Relaxed structures from a DFT study of C on O's site next to interstitial H in HfO2 (P21/c); at a 3-fold site of O

They can include metastable forms, forms that only their symmetry keeps from distorting, and reference structures, such as a clean host or a free molecule. Many lattices were held, and may come from another functional. Learned potentials proposed many of the starting structures, and made any amorphous part.

A supercell with the defect (1 C, 1 H, 32 Hf and 63 O atoms, charge +1), relaxed in r2SCAN:
97
Lattice="1.7293 0 -10.4475 9.3624 0 5.2101 -5.1136 -10.3633 0.0068" pbc="T T T"
Hf 0.372 -2.401 -9.365
Hf -2.606 -10.283 -8.938
O -0.657 -5.877 -8.693
O 4.329 -0.868 -8.663
C -1.411 -8.492 -8.622
H -2.079 -7.645 -8.501
O 1.155 -9.044 -7.915
O 1.071 -3.814 -7.928
O 1.581 -6.514 -7.707
O 1.532 -1.324 -7.696
O -1.544 -9.25 -7.299
O 3.379 -4.287 -7.027
Hf -0.029 -5.37 -6.753
Hf 5.075 -5.377 -6.756
Hf 5.162 -0.236 -6.78
Hf 2.232 -7.999 -6.29
Hf 2.19 -2.796 -6.294
Hf 7.301 -2.819 -6.33
O -1.23 -6.85 -6.017
O 3.961 -6.921 -6.027
O 3.868 -1.611 -6.026
O 0.642 -9.116 -5.34
O 5.852 -9.127 -5.339
O 0.625 -3.921 -5.326
O 5.719 -3.924 -5.344
O 6.27 -6.453 -5.104
O 1.113 -6.447 -5.119
O 6.228 -1.26 -5.137
O 1.099 -1.246 -5.105
O -2.13 -8.733 -4.526
O 2.963 -8.647 -4.407
O 2.937 -3.446 -4.422
O 8 -3.402 -4.419
Hf -0.453 -7.563 -4.157
Hf 4.675 -7.554 -4.12
Hf -0.455 -2.394 -4.135
Hf 4.652 -2.352 -4.137
Hf -3.359 -10.155 -3.696
Hf 1.756 -10.15 -3.696
Hf 1.752 -4.972 -3.705
Hf 6.886 -4.938 -3.705
O -1.69 -6.141 -3.357
O 3.481 -6.05 -3.443
O 3.468 -0.865 -3.394
O 8.608 -0.851 -3.438
O 0.172 -9.026 -2.723
O 5.281 -9.049 -2.686
O 0.157 -3.879 -2.713
O 5.295 -3.822 -2.731
O 0.665 -6.522 -2.518
O 5.763 -6.47 -2.503
O 0.689 -1.354 -2.515
O 5.791 -1.322 -2.514
O -2.64 -9.48 -1.751
O 2.474 -9.507 -1.795
O 2.489 -4.32 -1.823
O 7.602 -4.303 -1.807
Hf -0.914 -5.448 -1.493
Hf 4.207 -5.378 -1.538
Hf 4.211 -0.207 -1.518
Hf 9.307 -0.208 -1.515
Hf 1.309 -7.979 -1.099
Hf 6.408 -7.937 -1.097
Hf 1.306 -2.832 -1.104
Hf 6.423 -2.8 -1.096
O 3.053 -6.913 -0.834
O 3.035 -1.729 -0.82
O 8.152 -1.738 -0.814
O -2.1 -6.999 -0.681
O -0.263 -9.091 -0.082
O 4.87 -9.094 -0.115
O -0.275 -3.937 -0.105
O 4.861 -3.927 -0.118
O 0.295 -6.402 0.079
O 5.369 -6.445 0.097
O 0.21 -1.312 0.073
O 5.355 -1.25 0.099
O 2.061 -8.63 0.798
O 2.06 -3.458 0.789
O 7.18 -3.474 0.811
Hf 3.768 -7.55 1.06
Hf 3.779 -2.376 1.06
Hf -1.226 -7.54 1.194
Hf 0.924 -10.151 1.513
Hf 6.01 -4.965 1.517
Hf 0.89 -4.944 1.517
O 2.616 -6.03 1.795
O 7.747 -0.871 1.784
O 4.436 -9.024 2.472
O 4.44 -3.848 2.485
O 4.91 -6.524 2.703
O 4.929 -1.338 2.706
O 1.688 -9.501 3.428
O 6.723 -4.37 3.443
Hf 8.484 -0.242 3.668
Hf 5.523 -7.936 4.056
O 7.289 -1.744 4.377

A supercell with the defect (1 C, 1 H, 32 Hf and 63 O atoms, charge +1), relaxed in HSE06:
97
Lattice="1.7293 0 -10.4475 9.3624 0 5.2101 -5.1136 -10.3633 0.0068" pbc="T T T"
Hf 0.367 -2.402 -9.366
Hf -2.606 -10.285 -8.935
O -0.665 -5.887 -8.677
C -1.408 -8.505 -8.617
O 4.32 -0.885 -8.643
H -2.078 -7.657 -8.516
O 1.163 -9.046 -7.92
O 1.081 -3.817 -7.936
O 1.569 -6.514 -7.701
O 1.523 -1.322 -7.688
O -1.54 -9.244 -7.308
O 3.389 -4.272 -7.046
Hf -0.034 -5.37 -6.753
Hf 5.069 -5.377 -6.758
Hf 5.158 -0.239 -6.778
Hf 2.236 -8.001 -6.289
Hf 2.196 -2.797 -6.295
Hf 7.305 -2.821 -6.331
O 3.95 -6.904 -6.009
O -1.238 -6.84 -6.004
O 3.861 -1.602 -6.01
O 5.731 -3.925 -5.353
O 0.654 -9.116 -5.345
O 5.867 -9.129 -5.346
O 0.635 -3.918 -5.334
O 6.26 -6.457 -5.099
O 1.102 -6.449 -5.11
O 6.216 -1.263 -5.129
O 1.09 -1.247 -5.098
O -2.124 -8.74 -4.536
O 2.977 -8.666 -4.426
O 2.947 -3.462 -4.44
O 8.012 -3.421 -4.437
Hf -0.457 -7.563 -4.156
Hf 4.672 -7.553 -4.12
Hf -0.458 -2.392 -4.136
Hf 4.647 -2.351 -4.138
Hf -3.354 -10.154 -3.696
Hf 1.761 -10.15 -3.695
Hf 1.755 -4.972 -3.706
Hf 6.889 -4.937 -3.706
O 3.471 -6.066 -3.425
O 3.458 -0.879 -3.379
O 8.597 -0.87 -3.42
O -1.697 -6.152 -3.343
O 5.29 -9.052 -2.691
O 0.183 -9.027 -2.729
O 0.17 -3.879 -2.721
O 5.306 -3.824 -2.739
O 0.655 -6.52 -2.511
O 5.757 -6.472 -2.498
O 0.678 -1.351 -2.508
O 5.78 -1.32 -2.507
O -2.631 -9.466 -1.765
O 2.485 -9.49 -1.814
O 2.501 -4.303 -1.841
O 7.611 -4.287 -1.822
Hf -0.917 -5.45 -1.492
Hf 4.203 -5.378 -1.539
Hf 4.207 -0.207 -1.518
Hf 9.303 -0.208 -1.515
Hf 1.312 -7.98 -1.098
Hf 6.411 -7.936 -1.096
Hf 1.31 -2.832 -1.104
Hf 6.427 -2.8 -1.096
O 3.043 -6.896 -0.816
O 3.023 -1.712 -0.801
O 8.141 -1.719 -0.795
O -2.108 -6.991 -0.669
O -0.253 -9.089 -0.087
O 4.88 -9.092 -0.121
O -0.264 -3.935 -0.113
O 4.872 -3.926 -0.127
O 0.285 -6.403 0.085
O 5.361 -6.448 0.102
O 0.199 -1.314 0.081
O 5.343 -1.251 0.107
O 2.074 -8.648 0.779
O 2.07 -3.475 0.77
O 7.19 -3.489 0.793
Hf 3.765 -7.551 1.059
Hf 3.774 -2.375 1.06
Hf -1.232 -7.539 1.199
Hf 0.927 -10.15 1.514
Hf 6.016 -4.964 1.516
Hf 0.895 -4.944 1.515
O 2.605 -6.047 1.811
O 7.734 -0.889 1.802
O 4.448 -9.024 2.465
O 4.452 -3.851 2.477
O 4.901 -6.523 2.71
O 4.918 -1.337 2.715
O 1.701 -9.482 3.408
O 6.735 -4.355 3.425
Hf 8.479 -0.243 3.668
Hf 5.526 -7.934 4.053
O 7.278 -1.727 4.395

A supercell with the defect (1 C, 1 H, 32 Hf and 63 O atoms, charge +1), relaxed in PBEsol:
97
Lattice="1.7293 0 -10.4475 9.3624 0 5.2101 -5.1136 -10.3633 0.0068" pbc="T T T"
Hf 0.376 -2.396 -9.365
Hf -2.609 -10.279 -8.937
O -0.662 -5.878 -8.696
O 4.33 -0.861 -8.665
C -1.41 -8.485 -8.584
H -2.08 -7.618 -8.468
O 1.149 -9.045 -7.913
O 1.07 -3.815 -7.928
O 1.579 -6.516 -7.71
O 1.532 -1.326 -7.7
O -1.539 -9.253 -7.295
O 3.379 -4.291 -7.028
Hf -0.028 -5.376 -6.755
Hf 5.077 -5.383 -6.757
Hf 5.167 -0.245 -6.777
Hf 2.229 -8.004 -6.29
Hf 2.189 -2.803 -6.295
Hf 7.3 -2.825 -6.331
O -1.232 -6.851 -6.018
O 3.96 -6.924 -6.027
O 3.868 -1.616 -6.028
O 0.644 -9.119 -5.337
O 5.856 -9.129 -5.338
O 0.625 -3.923 -5.326
O 5.721 -3.926 -5.342
O 6.27 -6.453 -5.107
O 1.112 -6.448 -5.122
O 6.229 -1.261 -5.137
O 1.1 -1.245 -5.108
O -2.129 -8.73 -4.527
O 2.967 -8.648 -4.409
O 2.939 -3.447 -4.423
O 8.003 -3.402 -4.421
Hf -0.452 -7.558 -4.156
Hf 4.68 -7.551 -4.12
Hf -0.452 -2.39 -4.135
Hf 4.654 -2.347 -4.138
Hf -3.361 -10.148 -3.697
Hf 1.754 -10.145 -3.695
Hf 1.749 -4.969 -3.706
Hf 6.883 -4.932 -3.707
O -1.692 -6.139 -3.358
O 3.478 -6.051 -3.442
O 3.467 -0.863 -3.396
O 8.607 -0.85 -3.436
O 0.173 -9.025 -2.721
O 5.281 -9.05 -2.686
O 0.157 -3.879 -2.712
O 5.295 -3.82 -2.729
O 0.663 -6.523 -2.521
O 5.761 -6.467 -2.507
O 0.688 -1.355 -2.518
O 5.789 -1.322 -2.516
O -2.638 -9.48 -1.754
O 2.476 -9.507 -1.796
O 2.49 -4.32 -1.825
O 7.604 -4.303 -1.809
Hf -0.912 -5.454 -1.493
Hf 4.208 -5.382 -1.538
Hf 4.212 -0.211 -1.519
Hf 9.309 -0.213 -1.515
Hf 1.305 -7.983 -1.099
Hf 6.407 -7.94 -1.101
Hf 1.303 -2.836 -1.105
Hf 6.42 -2.804 -1.097
O 3.05 -6.913 -0.833
O 3.032 -1.73 -0.821
O 8.15 -1.738 -0.813
O -2.1 -7.001 -0.681
O -0.264 -9.091 -0.08
O 4.871 -9.095 -0.114
O -0.274 -3.936 -0.105
O 4.861 -3.927 -0.117
O 0.296 -6.4 0.077
O 5.368 -6.443 0.092
O 0.211 -1.31 0.07
O 5.353 -1.248 0.097
O 2.063 -8.63 0.797
O 2.06 -3.456 0.788
O 7.182 -3.474 0.808
Hf 3.77 -7.545 1.059
Hf 3.78 -2.37 1.059
Hf -1.231 -7.541 1.196
Hf 0.921 -10.146 1.512
Hf 6.008 -4.96 1.515
Hf 0.887 -4.941 1.514
O 2.615 -6.029 1.794
O 7.744 -0.871 1.784
O 4.435 -9.023 2.473
O 4.44 -3.848 2.486
O 4.91 -6.525 2.699
O 4.93 -1.341 2.704
O 1.687 -9.501 3.424
O 6.726 -4.37 3.44
Hf 8.486 -0.246 3.667
Hf 5.521 -7.939 4.056
O 7.288 -1.744 4.378

A supercell with the defect (1 C, 1 H, 32 Hf and 63 O atoms, charge +1), relaxed in RPBE:
97
Lattice="1.7293 0 -10.4475 9.3624 0 5.2101 -5.1136 -10.3633 0.0068" pbc="T T T"
Hf 0.377 -2.397 -9.365
Hf -2.602 -10.275 -8.948
O -0.64 -5.852 -8.728
O 4.355 -0.826 -8.707
C -1.419 -8.469 -8.621
H -2.08 -7.614 -8.487
O 1.142 -9.039 -7.912
O 1.056 -3.807 -7.917
O 1.595 -6.515 -7.716
O 1.55 -1.323 -7.706
O -1.543 -9.241 -7.303
O 3.358 -4.319 -6.992
Hf -0.026 -5.374 -6.756
Hf 5.079 -5.379 -6.754
Hf 5.167 -0.233 -6.787
Hf 2.229 -7.998 -6.289
Hf 2.186 -2.796 -6.292
Hf 7.297 -2.818 -6.328
O 3.987 -6.96 -6.062
O 3.877 -1.624 -6.056
O -1.222 -6.863 -6.032
O 0.626 -9.119 -5.335
O 5.827 -9.127 -5.33
O 0.61 -3.928 -5.318
O 5.702 -3.926 -5.333
O 1.127 -6.445 -5.13
O 6.285 -6.448 -5.107
O 6.241 -1.254 -5.148
O 1.112 -1.242 -5.115
O -2.14 -8.721 -4.508
O 2.937 -8.608 -4.37
O 2.915 -3.415 -4.389
O 7.974 -3.36 -4.381
Hf -0.45 -7.561 -4.158
Hf 4.68 -7.556 -4.118
Hf -0.452 -2.397 -4.136
Hf 4.655 -2.35 -4.139
Hf -3.366 -10.156 -3.692
Hf 1.752 -10.149 -3.697
Hf 1.748 -4.974 -3.705
Hf 6.884 -4.936 -3.703
O 3.502 -6.015 -3.478
O 8.635 -0.81 -3.475
O -1.681 -6.121 -3.377
O 3.484 -0.839 -3.419
O 0.156 -9.024 -2.715
O 5.271 -9.043 -2.676
O 0.137 -3.88 -2.705
O 5.277 -3.818 -2.72
O 0.678 -6.527 -2.53
O 5.771 -6.468 -2.507
O 0.703 -1.363 -2.525
O 5.806 -1.327 -2.525
O 2.449 -9.546 -1.759
O 2.462 -4.358 -1.789
O 7.582 -4.337 -1.779
O -2.662 -9.513 -1.715
Hf -0.913 -5.448 -1.493
Hf 4.208 -5.378 -1.536
Hf 4.214 -0.209 -1.518
Hf 9.309 -0.21 -1.516
Hf 1.306 -7.98 -1.1
Hf 6.401 -7.938 -1.093
Hf 1.301 -2.834 -1.104
Hf 6.419 -2.802 -1.097
O 3.076 -6.951 -0.868
O 3.057 -1.767 -0.854
O 8.177 -1.777 -0.852
O -2.084 -7.021 -0.705
O -0.278 -9.096 -0.076
O 4.856 -9.1 -0.103
O -0.29 -3.939 -0.095
O 4.846 -3.932 -0.107
O 0.311 -6.397 0.069
O 5.379 -6.44 0.093
O 0.224 -1.306 0.059
O 5.37 -1.247 0.088
O 2.035 -8.592 0.834
O 2.034 -3.42 0.826
O 7.158 -3.444 0.844
Hf 3.769 -7.549 1.063
Hf 3.781 -2.376 1.058
Hf -1.228 -7.544 1.186
Hf 0.92 -10.151 1.511
Hf 6.003 -4.964 1.522
Hf 0.884 -4.944 1.519
O 7.772 -0.834 1.745
O 2.638 -5.993 1.762
O 4.42 -9.022 2.484
O 4.423 -3.843 2.496
O 4.923 -6.531 2.697
O 4.942 -1.342 2.695
O 1.66 -9.541 3.464
O 6.698 -4.401 3.479
Hf 8.486 -0.242 3.666
Hf 5.521 -7.942 4.069
O 7.312 -1.781 4.341
